Relaxed point defects in In3AlP4 (P-43m)

Each is one defect in a periodic cell, named by the atoms that it adds and removes. Nearby atoms may have rearranged, and its site needn't be the most stable one. Unless it was free, the lattice is the bulk crystal's, which may come from another functional.

One interstitial P atom (Al6In18P25, charge -2, atomic moments summing to 0.5 μB), loosely relaxed in r2SCAN:
49
Lattice="-5.7932 -5.7932 5.7932 -5.7932 5.7932 5.7932 -5.7932 0 -11.5864" pbc="T T T"
In -8.626 -0.031 -8.667
P -7.095 1.5 -7.309
P -10.206 -1.375 -7.159
Al -5.659 0.208 -5.939
In -8.634 2.876 -5.798
In -8.723 -2.865 -5.666
P -10.434 -4.645 -4.651
P -6.997 -1.11 -4.631
P -12.905 -1.378 -4.404
P -10.185 1.383 -4.415
P -8.598 -2.958 -3.046
In -11.346 -2.834 -2.973
In -2.962 -0.026 -2.986
In -5.964 -2.85 -2.901
In -8.664 -0.075 -2.925
In -11.576 2.893 -2.887
In -14.412 -0.033 -2.819
P -10.152 4.462 -1.451
P -4.466 -1.386 -1.41
P -7.167 1.378 -1.397
P -13.007 1.462 -1.319
P -10.32 -1.154 -1.223
In -8.589 -2.841 -0.21
Al -5.771 0.019 -0.001
In -8.722 2.883 -0.031
Al -11.662 0.145 0.121
P -10.1 -4.284 1.292
P -12.983 -1.361 1.418
P -7.146 -1.376 1.359
P -4.344 1.337 1.378
P -10.236 1.466 1.467
P -7.183 4.272 1.451
In -11.562 -2.905 2.877
In -5.786 -2.921 2.898
In -8.726 -0.041 2.872
In -14.459 0.141 2.855
In -5.78 2.76 2.899
P -7.201 -4.504 4.335
P -10.125 -1.487 4.449
P -7.219 1.332 4.408
P -4.407 4.295 4.357
P -12.745 1.161 4.622
Al -5.939 5.555 5.672
In -8.575 -2.965 5.813
Al -5.795 0.019 5.79
In -8.809 2.806 5.754
Al -11.488 -0.219 5.949
P -7.279 4.266 7.146
P -10.178 1.287 7.253

One interstitial P atom (Al6In18P25, charge -4, atomic moments summing to 0.4 μB), relaxed in r2SCAN:
49
Lattice="-5.7932 -5.7932 5.7932 -5.7932 5.7932 5.7932 -5.7932 0 -11.5864" pbc="T T T"
In -8.628 -0.035 -8.671
P -7.104 1.519 -7.344
P -10.207 -1.385 -7.153
Al -5.657 0.215 -5.99
Al -11.573 0.02 -5.789
In -8.623 2.879 -5.789
In -8.739 -2.846 -5.582
P -10.472 -4.69 -4.706
P -6.965 -1.056 -4.669
P -12.884 -1.385 -4.397
P -10.172 1.373 -4.407
In -11.302 -2.848 -2.973
In -3.007 -0.034 -3.039
P -8.65 -2.972 -2.949
In -6.035 -2.838 -2.889
In -8.663 -0.164 -2.924
In -11.577 2.902 -2.897
In -14.361 -0.039 -2.774
P -10.137 4.474 -1.477
P -4.481 -1.39 -1.419
P -7.176 1.369 -1.411
P -13.014 1.507 -1.287
P -10.356 -1.097 -1.178
In -8.582 -2.846 -0.245
Al -5.784 0.02 -0.018
In -8.727 2.882 -0.037
Al -11.67 0.175 0.154
P -10.111 -4.263 1.26
P -7.143 -1.382 1.351
P -13.001 -1.328 1.442
P -4.351 1.328 1.361
P -7.17 4.266 1.444
P -10.239 1.499 1.505
In -11.567 -2.898 2.872
In -5.783 -2.94 2.894
In -8.725 -0.035 2.865
In -14.469 0.216 2.873
In -5.782 2.736 2.891
P -7.244 -4.521 4.275
P -4.405 4.273 4.344
P -7.214 1.329 4.421
P -10.096 -1.512 4.453
P -12.682 1.117 4.675
Al -5.959 5.57 5.61
In -8.836 2.789 5.747
In -8.541 -2.991 5.819
Al -11.43 -0.216 5.973
P -7.282 4.266 7.118
P -10.128 1.269 7.301

One interstitial Al atom (Al7In18P24, charge +3), relaxed in r2SCAN:
49
Lattice="-5.7932 -5.7932 5.7932 -5.7932 5.7932 5.7932 -5.7932 0 -11.5864" pbc="T T T"
P -7.128 1.344 -7.209
In -8.673 -2.683 -5.778
Al -5.772 0.022 -5.75
In -8.673 2.717 -5.779
P -12.916 -1.423 -4.459
P -10.14 -4.439 -4.435
P -7.128 -1.342 -4.35
P -4.397 1.421 -4.409
P -10.218 1.343 -4.348
In -2.91 0.015 -2.883
In -11.535 2.969 -2.936
In -11.598 -2.826 -2.828
In -8.643 0.022 -2.845
In -5.711 2.865 -2.818
P -10.144 -1.383 -1.366
P -4.408 -1.355 -1.375
P -7.162 1.416 -1.353
P -15.924 -1.327 -1.322
P -12.994 1.353 -1.326
P -10.219 4.372 -1.303
Al -14.461 0.015 0.017
Al -11.443 0.022 0.024
Al -5.774 0.018 0.014
Al -0.105 0.021 0.009
In -8.645 -2.87 0.052
In -8.641 2.901 0.059
P -7.14 -1.357 1.401
P -1.406 -1.387 1.395
P -13.003 -1.329 1.353
P -10.157 1.406 1.429
P -4.383 1.414 1.378
P -7.156 4.46 1.413
In -5.832 2.862 2.842
In -5.789 -2.89 2.897
In -8.634 0.014 2.911
In -2.905 0.021 2.873
In -11.551 2.903 2.92
In -14.475 0.003 3.11
P -7.18 -4.388 4.393
P -10.183 -1.332 4.41
P -4.422 -1.341 4.38
P -7.148 1.424 4.436
P -12.931 1.427 4.453
In -8.697 -2.893 5.76
Al -11.566 0.015 5.808
Al -5.78 0.021 5.78
In -8.698 2.924 5.766
P -10.199 1.426 7.162
In -8.658 0.002 8.507

One interstitial In atom (Al6In19P24, charge +3), loosely relaxed in r2SCAN:
49
Lattice="-5.7932 -5.7932 5.7932 -5.7932 5.7932 5.7932 -5.7932 0 -11.5864" pbc="T T T"
P -7.143 1.322 -7.227
In -8.688 -2.68 -5.798
Al -5.782 0.005 -5.771
In -8.684 2.682 -5.795
P -10.248 -4.391 -4.389
P -7.137 -1.352 -4.367
P -10.232 1.324 -4.365
P -4.403 1.39 -4.423
In -11.523 2.998 -3.001
In -8.656 0.004 -2.867
In -2.919 -0.019 -2.908
In -11.645 -2.794 -2.796
In -5.692 2.8 -2.79
P -10.14 -1.394 -1.37
P -4.423 -1.373 -1.396
P -12.922 1.397 -1.41
P -7.179 1.378 -1.356
P -10.231 4.36 -1.328
In -8.657 -2.895 0.044
In -14.48 0.006 0.004
Al -11.419 0.015 0.015
Al -5.792 -0.019 -0.001
Al -0.161 0.014 -0.021
In -8.663 2.882 0.026
P -4.402 1.38 1.349
P -12.929 -1.41 1.399
P -7.162 -1.377 1.391
P -1.442 -1.396 1.365
P -10.158 1.401 1.426
P -7.178 4.432 1.379
In -5.885 2.801 2.788
In -5.811 -2.9 2.883
In -8.662 -0.018 2.902
In -2.926 0.005 2.859
In -11.563 2.894 2.903
In -14.48 -0.001 3.114
P -7.215 -4.393 4.362
P -10.194 -1.359 4.412
P -4.445 -1.35 4.361
P -12.933 1.422 4.443
P -7.179 1.391 4.419
P -4.439 4.386 4.388
In -8.721 2.899 5.743
In -8.708 -2.91 5.763
Al -11.583 -0.006 5.793
Al -5.799 0.007 5.766
P -7.143 -1.432 7.118
P -10.232 1.422 7.14
In -8.687 -0.001 8.471

P in place of one In atom (Al6In17P25, charge +2), relaxed in r2SCAN:
48
Lattice="-5.7932 -5.7932 5.7932 -5.7932 5.7932 5.7932 -5.7932 0 -11.5864" pbc="T T T"
P -7.045 1.585 -7.361
P -10.251 4.468 -7.098
Al -5.703 0.07 -5.853
In -8.689 -2.829 -5.791
Al -11.522 -0.038 -5.759
In -8.685 2.97 -5.798
P -7.124 -1.326 -4.493
P -10.17 1.393 -4.427
P -4.406 1.417 -4.4
P -10.332 -4.207 -4.228
P -12.836 -1.558 -4.222
In -8.678 -0.033 -2.963
P -11.586 -2.882 -2.89
In -2.895 0 -2.895
In -11.584 2.904 -2.899
In -5.809 2.892 -2.859
In -14.489 -0.032 -2.832
P -10.331 -1.552 -1.566
P -4.403 -1.397 -1.401
P -7.216 1.339 -1.392
P -12.995 1.392 -1.368
P -10.186 4.402 -1.391
In -8.678 -2.958 -0.036
Al -11.649 -0.038 -0.031
Al -5.807 -0.023 -0.019
In -8.677 2.88 0.011
Al -0.084 0.07 0.059
P -7.196 -1.406 1.343
P -10.188 1.308 1.325
P -12.997 -1.355 1.416
P -1.395 -1.391 1.389
P -4.466 1.395 1.401
P -7.18 4.396 1.405
In -2.892 0.04 2.83
In -11.543 2.894 2.821
In -5.771 -2.9 2.859
In -8.688 -0.042 2.895
In -14.487 0.044 2.961
In -5.831 2.892 2.972
P -7.174 -4.376 4.401
P -10.18 -1.403 4.449
P -4.38 -1.355 4.382
P -12.907 1.393 4.391
P -7.188 1.306 4.47
In -8.697 -2.955 5.827
Al -11.57 -0.023 5.815
In -8.698 2.879 5.783
P -10.16 1.339 7.186

P in place of one In atom (Al6In17P25, charge +1, atomic moments summing to 0.5 μB), loosely relaxed in r2SCAN:
48
Lattice="-5.7932 -5.7932 5.7932 -5.7932 5.7932 5.7932 -5.7932 0 -11.5864" pbc="T T T"
P -7.07 1.523 -7.306
In -8.704 -2.86 -5.788
Al -11.551 -0.034 -5.764
Al -5.752 0.052 -5.832
In -8.671 2.938 -5.801
P -7.153 -1.347 -4.461
P -10.183 1.389 -4.425
P -4.415 1.403 -4.401
P -10.302 -4.286 -4.294
P -12.871 -1.504 -4.286
P -11.58 -2.888 -2.893
In -14.472 -0.028 -2.861
In -8.7 -0.029 -2.93
In -2.894 0.002 -2.898
In -11.583 2.901 -2.898
In -5.808 2.894 -2.868
P -10.302 -1.49 -1.489
P -4.4 -1.39 -1.391
P -7.203 1.349 -1.387
P -12.983 1.388 -1.369
P -10.2 4.409 -1.382
P -16.018 -1.352 -1.337
In -8.699 -2.925 -0.022
Al -11.616 -0.025 -0.019
Al -5.795 -0.012 -0.01
In -8.685 2.884 0.002
P -12.984 -1.361 1.405
P -7.186 -1.394 1.357
P -10.194 1.34 1.351
P -4.432 1.391 1.392
P -7.181 4.398 1.394
In -5.773 -2.897 2.868
In -14.5 0.031 2.931
In -8.689 -0.027 2.898
In -2.875 0.032 2.856
In -11.563 2.898 2.853
In -5.81 2.889 2.941
P -7.166 -4.391 4.4
P -10.191 -1.394 4.44
P -4.388 -1.359 4.388
P -7.179 1.331 4.45
P -12.946 1.394 4.399
Al -5.83 -5.747 5.829
In -8.678 -2.928 5.815
Al -11.584 -0.01 5.804
In -8.691 2.882 5.788
P -10.173 1.351 7.18
P -7.176 4.406 7.174

In in place of one P atom (Al6In19P23, charge -2), loosely relaxed in r2SCAN:
48
Lattice="-5.7932 -5.7932 5.7932 -5.7932 5.7932 5.7932 -5.7932 0 -11.5864" pbc="T T T"
In -8.647 0.041 -8.729
P -7.194 1.419 -7.162
In -8.66 -2.814 -5.798
Al -5.782 0.031 -5.826
In -8.685 2.899 -5.771
In -10.266 -4.478 -4.483
P -4.391 1.395 -4.455
P -7.123 -1.309 -4.412
P -10.204 1.391 -4.413
In -2.927 -0.013 -2.958
In -5.832 -2.885 -2.891
In -11.56 -2.813 -2.863
In -8.699 -0.001 -2.906
In -11.564 2.907 -2.906
In -14.483 0.039 -2.836
P -4.413 -1.394 -1.396
P -12.921 1.419 -1.386
P -7.168 1.38 -1.388
P -10.199 -1.301 -1.316
P -10.189 4.366 -1.332
In -8.672 -2.87 -0.018
Al -11.6 0.029 0.044
Al -5.785 -0.007 -0.024
In -8.714 2.845 0.018
P -4.381 1.368 1.311
P -12.927 -1.418 1.414
P -7.163 -1.365 1.389
P -10.219 1.38 1.441
P -7.183 4.363 1.377
In -5.773 2.824 2.837
In -11.552 -2.92 2.889
In -5.78 -2.866 2.931
In -8.699 -0.017 2.911
In -14.441 -0.004 2.959
P -7.235 -4.43 4.331
P -4.423 4.319 4.337
P -10.196 -1.396 4.433
P -4.393 -1.287 4.361
P -7.194 1.388 4.393
P -12.913 1.378 4.479
Al -5.913 5.649 5.653
In -8.633 -2.881 5.8
Al -11.578 -0.019 5.836
Al -5.8 0.022 5.784
In -8.755 2.835 5.804
P -7.241 4.329 7.145
P -7.209 -1.3 7.192
P -10.239 1.363 7.227

In in place of one P atom (Al6In19P23, charge -1, atomic moments summing to 0.6 μB), loosely relaxed in r2SCAN:
48
Lattice="-5.7932 -5.7932 5.7932 -5.7932 5.7932 5.7932 -5.7932 0 -11.5864" pbc="T T T"
P -10.173 -1.385 -7.155
P -7.262 1.401 -7.119
In -8.532 -2.896 -5.796
Al -11.585 -0.02 -5.777
Al -5.801 0.047 -5.823
In -8.739 2.928 -5.766
In -10.325 -4.466 -4.502
P -4.42 1.417 -4.456
P -12.975 -1.371 -4.376
P -7.106 -1.327 -4.402
P -10.21 1.383 -4.409
In -2.951 -0.004 -2.975
In -5.783 -2.869 -2.882
In -14.474 0.01 -2.864
In -8.697 -0.007 -2.913
In -11.563 2.933 -2.942
In -11.6 -2.873 -2.757
P -4.396 -1.379 -1.386
P -12.879 1.391 -1.434
P -7.179 1.385 -1.401
P -10.197 4.444 -1.398
P -10.18 -1.324 -1.319
In -8.664 -2.857 0.017
Al -11.566 0.034 0.023
Al -5.79 0 -0.025
In -8.714 2.89 -0.026
P -4.395 1.354 1.338
P -12.95 -1.374 1.385
P -7.15 -1.357 1.401
P -10.202 1.405 1.414
P -7.194 4.376 1.37
In -5.799 2.819 2.836
In -11.578 -2.893 2.892
In -5.778 -2.882 2.924
In -8.694 -0.002 2.906
In -2.895 0 2.889
In -14.344 0.068 2.985
P -7.265 -4.415 4.305
P -4.449 4.339 4.323
P -10.198 -1.389 4.427
P -7.175 1.361 4.413
P -12.877 1.425 4.506
Al -5.968 5.655 5.601
In -8.656 -2.898 5.804
Al -11.566 -0.025 5.843
In -8.74 2.829 5.794
P -7.253 4.349 7.141
P -10.219 1.361 7.221

P in place of one Al atom (Al11In36P49, charge +2), relaxed in r2SCAN:
96
Lattice="5.7932 11.5864 5.7932 5.7932 5.7932 -11.5864 -5.7932 11.5864 -5.7932" pbc="T T T"
In 0.061 14.483 -14.481
P 1.383 16.006 -12.956
Al 0.001 11.587 -11.583
In 2.906 14.483 -11.571
Al 0.006 17.383 -11.564
In 2.895 20.27 -11.587
In 2.895 8.699 -11.527
P 4.41 10.231 -10.203
P 1.374 12.976 -10.207
P -1.385 16.003 -10.2
P 4.407 16.014 -10.2
P 1.382 18.772 -10.199
P 4.405 21.785 -10.202
In 2.893 5.869 -8.687
In -0.017 8.709 -8.675
In 5.736 8.696 -8.689
In 2.889 11.615 -8.678
In -2.894 11.662 -8.693
In 0.015 14.505 -8.688
In 5.779 14.486 -8.697
In 2.891 17.391 -8.68
In 5.788 20.275 -8.684
In 2.902 23.184 -8.699
P 4.419 7.18 -7.155
P 1.387 10.21 -7.179
P 7.18 10.181 -7.203
P -1.361 12.973 -7.169
P 4.419 12.977 -7.169
P 1.379 16.017 -7.16
P 7.161 16.012 -7.176
P 4.404 18.774 -7.167
P 1.39 21.802 -7.186
P 7.193 21.775 -7.174
P 4.422 24.576 -7.199
In -2.895 14.49 -5.852
In 8.691 14.488 -5.856
In 2.912 2.916 -5.811
Al 0.004 5.794 -5.792
In 2.899 8.712 -5.779
Al 0.023 11.59 -5.787
Al 5.811 11.588 -5.81
In 2.898 14.492 -5.794
Al -0.016 17.381 -5.776
Al 5.768 17.382 -5.791
In 2.884 20.285 -5.791
In -2.894 8.691 -5.734
P -4.498 12.891 -4.499
P 10.288 16.09 -4.496
P 1.381 7.183 -4.42
P -1.368 10.212 -4.41
P 4.427 10.224 -4.414
P 1.388 12.979 -4.412
P 7.202 12.997 -4.426
P -1.409 15.974 -4.406
P 4.401 16.008 -4.403
P 1.368 18.789 -4.386
P 7.149 18.772 -4.414
P 4.38 21.806 -4.391
In 0.06 2.905 -2.899
In -2.885 5.791 -2.885
In 2.909 5.821 -2.904
In 0.017 8.69 -2.887
In 5.793 8.699 -2.896
In -2.891 11.541 -2.891
In 2.906 11.598 -2.902
In 0.001 14.477 -2.898
In 5.796 14.491 -2.91
In 2.888 17.391 -2.891
In -0.061 20.281 -2.896
P 1.384 4.438 -1.384
P -1.381 7.187 -1.381
P 4.418 7.184 -1.375
P 1.388 10.221 -1.387
P -1.396 12.969 -1.397
P 4.42 12.981 -1.39
P 1.385 15.993 -1.388
P 7.195 16.013 -1.415
P -1.38 18.744 -1.381
P 4.389 18.782 -1.371
P 1.298 21.882 -1.299
P -0.001 0.004 0
Al 0.002 5.816 0.002
In 2.891 8.694 -0.015
Al 0.001 11.584 0.001
Al 5.795 11.589 -0.025
In 2.903 14.482 -0.005
Al -0.002 17.35 -0.002
P 1.383 7.192 1.381
P 4.411 10.219 1.368
P 1.396 12.979 1.395
P 7.174 12.979 1.355
P 4.414 15.981 1.4
P 1.377 18.744 1.376
In 2.883 5.789 2.883
In 2.89 11.546 2.89
P 4.495 12.896 4.494
